Relaxed point defects in CuNi3O6 (Cmmm)

Each is one defect in a periodic cell, named by the atoms that it adds and removes. Nearby atoms may have rearranged, and its site needn't be the most stable one. Unless it was free, the lattice is the bulk crystal's, which may come from another functional.

One O vacancy (Cu9Ni27O53, net moment 6.5 μB), relaxed in r2SCAN:
89
Lattice="0 -9.3545 0 -3.4226 4.6772 8.5174 -6.8451 0 -8.5174" pbc="T T T"
Ni -6.845 -4.679 -8.513
O -6.845 -1.375 -7.098
O -4.808 -8.164 -5.738
O -5.525 -5.889 -5.667
Ni -6.845 -4.679 -5.683
O -5.522 -3.482 -5.686
O -4.77 -1.213 -5.658
Cu -6.842 -0.07 -5.652
Ni -5.145 -7.045 -4.27
O -6.839 1.364 -4.295
Ni -8.538 2.301 -4.281
Ni -8.558 -2.383 -4.238
Ni -5.137 -2.377 -4.245
O -6.847 -1.514 -4.204
O -8.166 -5.926 -2.857
O -5.524 -5.911 -2.852
O -8.927 1.154 -2.862
O -4.743 -8.176 -2.844
Ni -6.851 -4.712 -2.838
Cu -3.423 -4.708 -2.839
O -8.186 -3.523 -2.817
O -5.529 -3.506 -2.822
O -8.947 -1.249 -2.822
O -4.744 -1.233 -2.835
Cu -6.843 -0.051 -2.83
Ni -3.423 -0.025 -2.839
Ni -5.132 -7.03 -1.428
Ni -1.701 -7.045 -1.408
O -3.43 -6.115 -1.414
O -3.429 -3.281 -1.422
Ni -8.575 -2.376 -1.398
Ni -5.137 -2.354 -1.412
Ni -1.708 -2.377 -1.433
O -6.84 -1.445 -1.395
O -6.835 1.395 -1.43
Ni -8.554 2.294 -1.44
O -5.56 -5.879 -0.029
O -1.32 -5.889 -0.011
Ni -6.886 -4.683 0.006
Cu -3.47 -4.654 -0.006
O -5.563 -3.454 0.024
O -1.323 -3.482 0.008
O -8.953 -1.217 -0.004
O -4.709 -1.202 -0.017
O -2.075 -1.213 -0.02
Cu -6.797 0.023 -0.004
Ni -3.384 -0.004 0.004
O -8.94 1.191 0.005
O -4.707 1.224 0.01
O -8.192 3.46 -0.028
O -2.037 -8.164 0.06
O -8.24 -3.493 0.072
Ni -1.821 -6.952 1.415
O -3.519 -6.001 1.414
O -3.436 -3.24 1.421
Ni -8.447 -2.275 1.424
Ni -5.121 -2.306 1.426
Ni -1.714 -2.337 1.422
O -6.748 -1.324 1.425
O -6.832 1.437 1.419
Ni -8.553 2.341 1.417
Ni -5.147 2.372 1.413
O -1.315 -5.895 2.844
Ni -6.883 -4.681 2.835
Cu -3.47 -4.655 2.843
O -5.561 -3.453 2.829
O -1.328 -3.486 2.835
Cu -6.797 0.023 2.846
Ni -3.381 -0.006 2.833
O -4.704 1.223 2.815
O -2.028 1.184 2.767
O -4.707 -1.202 2.868
O -2.076 -1.217 2.867
O -5.559 3.475 2.856
O -3.427 -6.123 4.234
O -3.433 -3.282 4.269
Ni -5.136 -2.353 4.268
O -6.838 -1.438 4.254
O -6.839 1.396 4.261
Ni -5.131 2.323 4.251
Cu -3.425 -4.728 5.67
O -5.525 -3.499 5.683
O -4.744 -1.233 5.691
Ni -3.417 -0.035 5.677
O -4.738 1.172 5.661
O -5.524 3.445 5.674
O -3.421 3.163 7.043
O -3.428 -3.314 7.134
Cu -3.426 4.608 8.491
